Relaxed structures from a DFT study of Sn on Ga's site at the prismatic stacking fault on (11-20) in GaN (P63mc)

They can include metastable forms and reference structures, such as a clean host or a free molecule. Learned potentials proposed many of the starting structures, and made any amorphous part.

A guest at one site (Ga119N120Sn, charge +1), relaxed in r2SCAN:
240
Lattice="10.3685 0 0 0 11.0286 0 -2.5921 0 24.0629" pbc="T T T"
Sn 0 0.918 0.732
N 3.192 0.919 0.732
Ga 5.167 0.919 0.731
N 8.314 0.919 0.731
N 0.627 4.586 0.731
Ga 2.585 4.598 0.732
N 5.815 4.595 0.731
Ga 7.764 4.597 0.731
Ga -0.01 6.431 0.732
N 3.221 6.434 0.732
Ga 5.176 6.435 0.732
N 8.408 6.432 0.731
N 0.66 10.013 0.732
Ga 2.633 10.077 0.732
N 5.789 10.103 0.731
Ga 7.726 10.069 0.731
N 5.789 1.839 2.329
N 3.224 3.689 2.327
Ga 5.176 3.69 2.329
N 8.404 3.676 2.326
N 0.633 7.33 2.331
Ga 2.589 7.342 2.332
N 5.815 7.348 2.325
Ga 7.765 7.342 2.329
N 3.224 9.183 2.335
Ga 5.176 9.181 2.339
N 8.404 9.19 2.323
N 0.661 1.882 2.407
Ga 2.633 1.853 2.354
Ga 7.727 1.857 2.361
Ga -0.016 3.724 2.352
Ga -0.016 9.145 2.361
N 3.225 0.916 3.93
Ga 5.177 0.913 3.936
N 8.405 0.922 3.917
N 0.635 4.601 3.935
Ga 2.59 4.602 3.932
N 5.817 4.594 3.92
Ga 7.767 4.601 3.931
Ga -0.007 6.433 3.938
N 3.227 6.436 3.922
Ga 5.179 6.433 3.926
N 8.41 6.436 3.919
N 0.629 10.108 3.915
Ga 2.586 10.107 3.928
N 5.816 10.107 3.918
Ga 7.766 10.107 3.927
Ga -0.015 0.911 3.979
N 0.636 1.839 5.532
Ga 2.591 1.843 5.529
N 5.818 1.835 5.514
Ga 7.769 1.844 5.527
Ga -0.006 3.676 5.529
N 3.227 3.679 5.513
Ga 5.18 3.674 5.519
N 8.411 3.679 5.512
N 0.636 7.353 5.516
Ga 2.59 7.357 5.52
N 5.819 7.35 5.512
Ga 7.771 7.357 5.519
Ga -0.005 9.186 5.527
N 3.226 9.195 5.513
Ga 5.179 9.186 5.52
N 8.412 9.195 5.51
Ga -0.006 0.907 7.121
N 3.229 0.927 7.107
Ga 5.179 0.907 7.108
N 8.413 0.927 7.104
N 0.637 4.59 7.107
Ga 2.588 4.609 7.106
N 5.821 4.588 7.102
Ga 7.77 4.609 7.105
Ga -0.005 6.423 7.108
N 3.229 6.442 7.103
Ga 5.179 6.422 7.104
N 8.413 6.443 7.101
N 0.637 10.104 7.105
Ga 2.588 10.122 7.106
N 5.82 10.102 7.102
Ga 7.77 10.122 7.105
N 0.65 1.837 8.691
N 5.833 1.835 8.685
Ga 2.593 1.859 8.708
Ga 7.776 1.859 8.706
Ga 0 3.659 8.707
N 3.241 3.682 8.685
Ga 5.185 3.658 8.704
N 8.425 3.682 8.683
N 0.649 7.349 8.685
N 5.833 7.348 8.683
Ga 2.593 7.372 8.704
Ga 7.776 7.372 8.703
Ga 0 9.171 8.706
N 3.241 9.196 8.684
Ga 5.185 9.171 8.704
N 8.425 9.196 8.683
Ga 5.193 0.934 10.25
N 8.436 0.975 10.25
N 5.844 4.541 10.25
Ga 7.785 4.582 10.249
Ga 5.193 6.449 10.249
N 8.436 6.491 10.249
N 5.844 10.054 10.25
Ga 7.785 10.095 10.249
Ga 0.008 0.935 10.254
N 3.252 0.975 10.252
N 0.66 4.542 10.252
Ga 2.601 4.582 10.25
Ga 0.009 6.45 10.251
N 3.252 6.49 10.251
N 0.659 10.055 10.251
Ga 2.601 10.095 10.25
Ga 2.602 0.934 12.101
Ga 7.785 0.934 12.098
N 0.661 0.975 12.097
N 5.844 0.975 12.095
N 3.252 4.541 12.095
N 8.436 4.541 12.094
Ga 0.009 4.582 12.1
Ga 5.193 4.582 12.099
Ga 2.601 6.449 12.1
Ga 7.785 6.45 12.099
N 0.66 6.491 12.095
N 5.844 6.491 12.094
Ga 0.009 10.095 12.1
N 3.252 10.054 12.095
Ga 5.193 10.095 12.099
N 8.436 10.054 12.094
Ga 0.002 1.859 13.645
Ga 5.186 1.858 13.644
Ga 2.594 3.658 13.645
Ga 7.778 3.658 13.643
Ga 0.002 7.373 13.645
Ga 5.186 7.372 13.645
Ga 2.594 9.172 13.645
Ga 7.778 9.172 13.644
N 3.243 1.835 13.661
N 8.427 1.835 13.658
N 0.651 3.682 13.661
N 5.835 3.682 13.661
N 3.243 7.349 13.662
N 8.427 7.349 13.66
N 0.651 9.195 13.662
N 5.835 9.196 13.661
N 0.64 0.927 15.24
Ga 2.59 0.908 15.243
N 5.824 0.927 15.241
Ga 7.773 0.908 15.238
Ga -0.002 4.609 15.243
N 3.231 4.589 15.242
Ga 5.181 4.609 15.243
N 8.416 4.589 15.239
N 0.64 6.442 15.242
Ga 2.59 6.422 15.244
N 5.824 6.442 15.242
Ga 7.774 6.423 15.242
Ga -0.002 10.122 15.243
N 3.231 10.103 15.242
Ga 5.181 10.122 15.243
N 8.416 10.103 15.24
Ga 0 1.843 16.824
N 3.231 1.837 16.831
Ga 5.183 1.843 16.825
N 8.416 1.838 16.824
N 0.639 3.68 16.831
Ga 2.591 3.674 16.827
N 5.823 3.68 16.831
Ga 7.775 3.675 16.823
Ga 0 7.356 16.827
N 3.23 7.35 16.832
Ga 5.183 7.356 16.828
N 8.415 7.351 16.83
N 0.638 9.194 16.831
Ga 2.591 9.187 16.827
N 5.823 9.194 16.832
Ga 7.775 9.187 16.825
N 0.638 0.92 18.42
Ga 2.59 0.917 18.414
N 5.821 0.92 18.422
Ga 7.773 0.917 18.401
N -1.955 4.597 18.419
Ga -0.002 4.599 18.416
N 3.229 4.595 18.425
Ga 5.181 4.599 18.416
N 0.637 6.435 18.424
Ga 2.59 6.432 18.418
N 5.821 6.436 18.425
Ga 7.774 6.434 18.414
N -1.955 10.111 18.422
Ga -0.002 10.112 18.416
N 3.228 10.109 18.425
Ga 5.18 10.111 18.417
N -1.956 1.841 19.995
Ga -0.002 1.841 19.998
N 3.227 1.838 20.013
Ga 5.176 1.841 20
N 0.635 3.676 20.014
Ga 2.588 3.677 20.008
N 5.819 3.677 20.015
Ga 7.77 3.679 19.997
N -1.956 7.356 20.011
Ga -0.002 7.354 20.007
N 3.227 7.353 20.016
Ga 5.178 7.354 20.008
N 0.634 9.192 20.015
Ga 2.587 9.189 20.007
N 5.819 9.193 20.017
Ga 7.771 9.189 19.999
Ga 7.761 0.912 21.547
N 0.633 0.915 21.597
Ga 2.585 0.914 21.59
N 5.813 0.92 21.609
N -1.957 4.602 21.591
Ga -0.002 4.601 21.594
N 3.225 4.595 21.606
Ga 5.175 4.6 21.595
N 0.635 6.435 21.605
Ga 2.587 6.434 21.6
N 5.818 6.435 21.607
Ga 7.769 6.434 21.587
N -1.964 10.11 21.61
Ga -0.006 10.106 21.598
N 3.224 10.108 21.608
Ga 5.174 10.106 21.599
N -1.931 1.882 23.12
N 3.197 1.839 23.198
Ga 0.041 1.852 23.172
Ga 5.135 1.857 23.164
N 0.632 3.689 23.199
Ga 2.584 3.691 23.196
N 5.812 3.676 23.2
Ga 7.76 3.725 23.174
N -1.959 7.331 23.195
Ga -0.004 7.341 23.194
N 3.223 7.348 23.201
Ga 5.173 7.342 23.196
Ga 7.76 9.145 23.165
N 0.632 9.183 23.192
Ga 2.584 9.182 23.187
N 5.812 9.19 23.203

A guest at one site (Ga119N120Sn, charge +1), relaxed in r2SCAN:
240
Lattice="10.3685 0 0 0 11.0286 0 -2.5921 0 24.0629" pbc="T T T"
Ga -0.008 0.91 0.747
N 3.221 0.919 0.732
N 8.409 0.912 0.743
N 0.606 4.596 0.737
Ga -0.008 6.448 0.738
N 3.22 6.433 0.734
N 8.409 6.446 0.736
N 0.632 10.105 0.734
Ga 2.582 10.099 0.738
N 5.818 10.088 0.739
Ga 7.773 10.099 0.741
Ga 5.169 0.874 0.77
Ga 2.543 4.614 0.77
N 5.845 4.639 0.815
Ga 7.818 4.61 0.763
Ga 5.169 6.482 0.761
N 0.633 1.836 2.327
Ga 2.582 1.835 2.336
N 5.813 1.838 2.325
Ga 7.771 1.835 2.337
Ga -0.007 3.671 2.345
N 3.222 3.678 2.326
N 8.41 3.673 2.339
N 0.633 7.352 2.329
Ga 2.583 7.358 2.34
N 5.82 7.359 2.344
Ga 7.775 7.358 2.341
Ga -0.004 9.191 2.335
N 3.226 9.192 2.328
Ga 5.177 9.191 2.347
N 8.412 9.192 2.331
Ga 5.17 3.669 2.388
Ga -0.005 0.917 3.928
N 3.228 0.922 3.918
Ga 5.179 0.916 3.935
N 8.41 0.922 3.92
N 0.635 4.594 3.921
Ga 2.585 4.6 3.935
N 5.821 4.598 3.94
Ga 7.775 4.599 3.937
Ga -0.004 6.433 3.927
N 3.227 6.435 3.919
Ga 5.179 6.435 3.938
N 8.412 6.435 3.921
N 0.635 10.109 3.919
Ga 2.587 10.112 3.927
N 5.821 10.112 3.923
Ga 7.774 10.112 3.928
N 0.637 1.836 5.512
Ga 2.589 1.841 5.518
N 5.822 1.837 5.515
Ga 7.775 1.842 5.52
Ga -0.002 3.673 5.521
N 3.229 3.679 5.514
Ga 5.181 3.673 5.534
N 8.414 3.679 5.517
N 0.637 7.35 5.512
Ga 2.589 7.358 5.519
N 5.822 7.352 5.517
Ga 7.775 7.358 5.52
Ga -0.002 9.188 5.517
N 3.229 9.195 5.511
Ga 5.182 9.189 5.521
N 8.414 9.194 5.513
Ga -0.003 0.907 7.103
N 3.231 0.928 7.101
Ga 5.181 0.907 7.105
N 8.415 0.927 7.103
N 0.639 4.589 7.103
Ga 2.588 4.609 7.105
N 5.824 4.59 7.11
Ga 7.774 4.609 7.107
Ga -0.003 6.423 7.103
N 3.231 6.442 7.102
Ga 5.181 6.424 7.106
N 8.415 6.442 7.103
N 0.639 10.102 7.102
Ga 2.588 10.122 7.102
N 5.823 10.103 7.104
Ga 7.774 10.122 7.103
N 0.65 1.834 8.683
N 5.835 1.835 8.684
Ga 2.594 1.858 8.701
Ga 7.778 1.858 8.702
Ga 0.002 3.658 8.702
N 3.243 3.681 8.683
Ga 5.186 3.658 8.706
N 8.427 3.681 8.685
N 0.651 7.349 8.683
Ga 2.594 7.373 8.701
N 5.835 7.35 8.685
Ga 7.779 7.373 8.702
Ga 0.002 9.172 8.701
N 3.243 9.196 8.682
Ga 5.186 9.173 8.702
N 8.427 9.196 8.683
Ga 0.009 0.934 10.246
Ga 5.194 0.934 10.247
N 3.252 0.976 10.249
N 8.437 0.975 10.25
N 0.66 4.541 10.249
Ga 2.601 4.582 10.246
Ga 7.786 4.582 10.248
Ga 0.009 6.449 10.246
Ga 5.194 6.45 10.248
N 3.253 6.49 10.248
N 8.437 6.49 10.25
N 0.66 10.055 10.249
Ga 2.601 10.096 10.246
N 5.845 10.055 10.25
Ga 7.786 10.096 10.247
N 5.845 4.541 10.251
Ga 2.602 0.934 12.096
Ga 7.786 0.934 12.097
N 0.66 0.975 12.094
N 5.845 0.975 12.094
N 3.253 4.541 12.091
N 8.437 4.541 12.094
Ga 0.009 4.582 12.096
Ga 5.194 4.582 12.097
Ga 2.602 6.45 12.095
Ga 7.786 6.449 12.097
N 0.66 6.49 12.094
N 5.845 6.49 12.094
Ga 0.009 10.096 12.096
N 3.253 10.055 12.093
Ga 5.194 10.096 12.097
N 8.437 10.055 12.094
Ga 0.002 1.858 13.642
Ga 5.186 1.858 13.642
Ga 2.594 3.658 13.637
Ga 7.778 3.658 13.641
Ga 0.002 7.373 13.641
Ga 5.186 7.373 13.642
Ga 2.594 9.173 13.64
Ga 7.778 9.172 13.642
N 3.243 1.835 13.659
N 8.427 1.834 13.66
N 0.65 3.681 13.659
N 5.835 3.681 13.659
N 3.243 7.35 13.658
N 8.427 7.349 13.66
N 0.651 9.196 13.66
N 5.835 9.196 13.66
N 0.639 0.927 15.241
Ga 2.589 0.907 15.238
N 5.823 0.927 15.241
Ga 7.773 0.907 15.24
Ga -0.004 4.609 15.238
N 3.232 4.59 15.233
Ga 5.182 4.609 15.237
N 8.415 4.589 15.24
N 0.639 6.442 15.241
Ga 2.589 6.423 15.236
N 5.823 6.442 15.24
Ga 7.773 6.423 15.241
Ga -0.004 10.122 15.241
N 3.231 10.103 15.239
Ga 5.181 10.122 15.24
N 8.415 10.102 15.242
Ga -0.003 1.841 16.825
N 3.229 1.837 16.829
Ga 5.183 1.842 16.824
N 8.413 1.836 16.831
N 0.637 3.679 16.829
Ga 2.589 3.673 16.809
N 5.822 3.679 16.827
Ga 7.775 3.673 16.822
Ga -0.003 7.358 16.824
N 3.23 7.352 16.826
Ga 5.183 7.358 16.823
N 8.413 7.35 16.832
N 0.637 9.195 16.832
Ga 2.59 9.189 16.822
N 5.822 9.194 16.831
Ga 7.775 9.188 16.826
N 0.636 0.922 18.425
Ga 2.587 0.916 18.408
N 5.818 0.922 18.423
Ga 7.772 0.917 18.415
N -1.957 4.594 18.422
Ga -0.007 4.599 18.408
N 3.229 4.598 18.403
Ga 5.183 4.599 18.406
N 0.635 6.435 18.423
Ga 2.586 6.435 18.405
N 5.819 6.435 18.422
Ga 7.772 6.433 18.416
N -1.957 10.109 18.424
Ga -0.006 10.112 18.416
N 3.229 10.112 18.42
Ga 5.182 10.112 18.415
N -1.959 1.836 20.016
Ga -0.01 1.835 20.008
N 3.221 1.838 20.019
Ga 5.179 1.835 20.007
N 0.629 3.678 20.017
Ga 2.577 3.669 19.955
N 5.818 3.673 20.005
Ga 7.769 3.671 19.999
N -1.959 7.352 20.015
Ga -0.009 7.358 20.003
N 3.228 7.359 19.999
Ga 5.183 7.358 20.002
N 0.634 9.192 20.015
Ga 2.585 9.191 19.996
N 5.82 9.192 20.013
Ga 7.772 9.191 20.008
N 3.253 4.639 21.528
N 0.628 0.919 21.611
Ga 2.577 0.874 21.574
N 5.817 0.912 21.6
Ga 7.768 0.91 21.596
N -1.986 4.596 21.606
Ga -0.049 4.614 21.573
Ga 5.226 4.61 21.58
N 0.628 6.433 21.609
N 5.817 6.446 21.607
Ga 7.769 6.448 21.605
Ga 2.577 6.482 21.583
N -1.96 10.105 21.61
Ga -0.01 10.099 21.605
N 3.226 10.088 21.604
Ga 5.181 10.099 21.603
N 3.253 1.742 23.203
N -1.987 1.832 23.203
Ga -0.049 1.798 23.203
Ga 5.225 1.806 23.203
N 0.538 3.676 23.203
Sn 2.593 3.675 23.203
N 5.785 3.677 23.203
Ga 7.76 3.676 23.203
N 3.22 7.343 23.203
N -1.961 7.353 23.203
Ga -0.012 7.355 23.203
Ga 5.178 7.355 23.203
N 0.632 9.19 23.203
Ga 2.583 9.188 23.203
N 5.814 9.191 23.203
Ga 7.769 9.192 23.203
